Relaxed surfaces of Ca3Se2As2AlNa (P2/m)

Miller indices refer to the conventional cell with roughly a = 7.7 Å, b = 4.2 Å, c = 13.9 Å, beta = 100.5°. A slab's termination, or an adsorbate's site, needn't be the most stable one. Unless it was free, the lattice is the bulk crystal's, which may come from another functional.

A (10-1) slab (8 Al, 16 As, 24 Ca, 8 Na and 16 Se atoms), relaxed in r2SCAN+rVV10 with the first 28 atoms held:
72
Lattice="8.3902 0 0 0 14.5767 0 0 0 29.3385" pbc="T T F"
Se 0 11.361 12.392
Se 4.195 11.361 12.392
Al 0 4.809 12.549
Al 4.195 4.809 12.549
Ca 2.098 9.311 13
Ca 6.293 9.311 13
As 2.098 3.536 13.27
As 6.293 3.536 13.27
As 0 7.219 13.328
As 4.195 7.219 13.328
Ca 0 1.479 13.938
Ca 4.195 1.479 13.938
Na 2.098 6.059 14.565
Na 6.293 6.059 14.565
Se 2.098 14.116 14.669
Se 6.293 14.116 14.669
Ca 0 12.09 15.298
Ca 4.195 12.09 15.298
Se 2.098 10.064 15.927
Se 6.293 10.064 15.927
Na 2.098 3.545 16.031
Na 6.293 3.545 16.031
Ca 0 8.124 16.659
Ca 4.195 8.124 16.659
As 0 2.384 17.268
As 4.195 2.384 17.268
As 2.098 6.067 17.327
As 6.293 6.067 17.327
Se 6.293 1.657 7.653
Ca 4.421 14.332 8.449
Ca 8.164 14.332 8.449
Na 6.293 5.94 8.548
Na 2.098 6.055 8.59
Se 2.098 12.581 8.785
Se 6.293 12.319 8.944
Ca 0.032 10.506 9.633
Ca 4.163 10.506 9.633
As 2.098 8.486 10.038
As 6.293 8.457 10.008
As 0.014 4.881 10.089
As 4.181 4.881 10.089
Ca 6.293 2.791 10.334
Ca 2.098 2.887 10.561
Al 4.206 7.249 10.852
Al 8.379 7.249 10.852
Se 0.033 0.746 11.104
Se 4.162 0.746 11.104
Ca 2.098 13.328 11.731
Ca 6.293 13.317 11.794
Ca 2.098 0.334 17.624
Ca 6.293 0.326 17.673
Al 4.196 4.8 18.072
Al 8.389 4.8 18.072
Se 4.224 12.838 18.191
Se 8.361 12.838 18.191
Ca 6.293 10.751 18.69
Ca 2.098 10.842 19.045
Se 4.23 8.874 19.499
Se 8.355 8.874 19.499
Al 4.216 2.407 19.751
Al 8.369 2.407 19.751
Ca 2.098 6.89 20.041
Ca 6.293 6.871 20.04
As 2.098 1.278 20.549
As 4.213 4.786 20.539
As 8.373 4.786 20.539
As 6.293 1.083 20.64
Ca 0.224 13.754 20.916
Ca 3.972 13.754 20.916
Se 2.098 11.904 21.712
Na 6.293 3.582 22.009
Na 2.098 3.674 22.007

A (113) slab (8 Al, 16 As, 24 Ca, 8 Na and 16 Se atoms), relaxed in r2SCAN+rVV10 with the first 36 atoms held:
72
Lattice="8.6624 0 0 3.6486 18.5067 0 0 0 24.5734" pbc="T T F"
As 10.509 12.065 10.241
As 5.858 12.35 10.259
Ca 3.734 14.359 10.483
Ca 8.017 14.436 10.515
Al 3.882 10.76 10.583
Na 8.138 10.827 10.587
Se 10.194 16.418 10.692
Se 5.841 16.474 10.727
Ca 0 0 10.921
Ca 4.331 0 10.921
Se 6.47 2.033 11.115
Se 2.117 2.089 11.15
Ca 4.295 4.071 11.327
Na 4.173 7.68 11.256
Al 8.429 7.747 11.26
Ca 8.577 4.148 11.36
As 6.453 6.157 11.584
As 1.802 6.441 11.602
As 8.478 9.613 12.972
As 3.827 9.898 12.99
Ca 10.365 11.907 13.213
Ca 5.985 11.984 13.246
Al 1.85 8.308 13.314
Na 6.106 8.374 13.318
Se 8.162 13.965 13.423
Se 3.81 14.022 13.458
Ca 5.948 16.054 13.652
Ca 10.279 16.054 13.652
Se 8.087 18.087 13.846
Se 3.734 18.144 13.881
Na 2.142 5.228 13.987
Al 6.398 5.294 13.991
Ca 2.263 1.618 14.058
Ca 6.545 1.695 14.091
As 4.421 3.704 14.315
As 8.433 3.989 14.333
Na 10.294 13.016 7.431
As 3.821 14.783 7.489
As 7.919 14.629 7.571
Ca 10.183 16.675 7.849
Ca 5.858 16.883 7.806
Se 4.35 0.384 7.962
Se 8.641 0.367 7.968
Na 6.231 10.448 7.991
Al 5.816 13.746 8.115
Ca 6.485 2.32 8.277
Ca 2.123 2.354 8.291
Se 8.598 4.433 8.361
Se 4.22 4.515 8.4
Ca 6.436 6.323 8.706
Ca 1.997 6.501 8.688
As 3.888 8.984 8.738
As 8.4 8.552 8.846
Al 10.403 9.882 9.091
Al 8.539 6.172 15.483
As 1.88 7.503 15.727
As 6.391 7.071 15.835
Ca 8.283 9.554 15.885
Ca 3.843 9.732 15.867
Se 6.059 11.54 16.173
Se 10.344 11.621 16.213
Ca 3.794 13.735 16.297
Ca 8.157 13.7 16.283
Al 4.464 2.308 16.459
Na 4.049 5.606 16.582
Se 5.929 15.67 16.611
Se 10.301 15.688 16.606
Ca 3.745 17.887 16.724
Ca 8.07 17.678 16.768
As 2.36 1.425 17.003
As 6.459 1.271 17.085
Na 8.648 3.038 17.142

A (10-2) slab (8 Al, 16 As, 24 Ca, 8 Na and 16 Se atoms), relaxed in r2SCAN+rVV10 with the first 18 atoms held:
72
Lattice="8.3902 0 0 0 18.5045 0 0 0 26.2993" pbc="T T F"
As 0 9.712 12.269
As 4.195 9.712 12.269
Ca 2.098 11.768 12.775
Ca 6.293 11.768 12.775
Na 2.098 8.163 12.96
Na 6.293 8.163 12.96
Se 0 13.894 13.008
Se 4.195 13.894 13.008
Ca 2.098 15.973 13.15
Ca 6.293 15.973 13.15
Na 2.098 5.278 13.339
Na 6.293 5.278 13.339
Se 0 18.052 13.292
Se 4.195 18.052 13.292
Ca 2.098 1.673 13.524
Ca 6.293 1.673 13.524
As 0 3.729 14.031
As 4.195 3.729 14.031
Na 2.098 10.515 7.495
Na 6.293 10.499 7.491
Ca 6.293 3.054 7.633
Se 4.207 4.747 7.599
Se 8.378 4.747 7.599
Ca 2.098 6.714 7.969
Ca 6.293 6.792 8
As 0.011 8.856 8.357
As 4.184 8.856 8.357
As 6.293 12.207 9.731
As 2.098 12.212 9.752
Al 0.003 10.747 10.012
Al 4.192 10.747 10.012
Ca 4.204 14.273 10.13
Ca 8.382 14.273 10.13
Se 2.098 16.336 10.153
Se 6.293 16.37 10.16
Se 6.293 1.996 10.312
Ca 0.087 4.152 10.485
Ca 4.108 4.152 10.485
Ca 0.045 18.369 10.477
Ca 4.15 18.369 10.477
Se 2.098 1.976 10.578
Al 4.203 7.821 10.593
Al 8.382 7.821 10.593
As 6.293 6.338 10.812
As 2.098 6.36 10.802
As 2.098 7.103 15.487
As 6.293 7.082 15.497
Al 0.008 5.62 15.706
Al 4.187 5.62 15.706
Se 6.293 11.466 15.722
Ca 4.282 9.289 15.814
Ca 8.303 9.289 15.814
Ca 4.24 13.577 15.822
Ca 8.345 13.577 15.822
Se 2.098 11.446 15.987
Se 2.098 15.576 16.139
Se 6.293 15.61 16.146
Ca 0.009 17.673 16.169
Ca 4.187 17.673 16.169
Al 4.198 2.694 16.287
Al 8.387 2.694 16.287
As 6.293 1.229 16.547
As 2.098 1.234 16.568
As 4.207 4.586 17.942
As 8.379 4.586 17.942
Ca 2.098 6.649 18.299
Ca 6.293 6.727 18.33
Se 0.012 8.695 18.7
Se 4.183 8.695 18.7
Ca 2.098 10.388 18.666
Na 2.098 2.943 18.808
Na 6.293 2.927 18.804
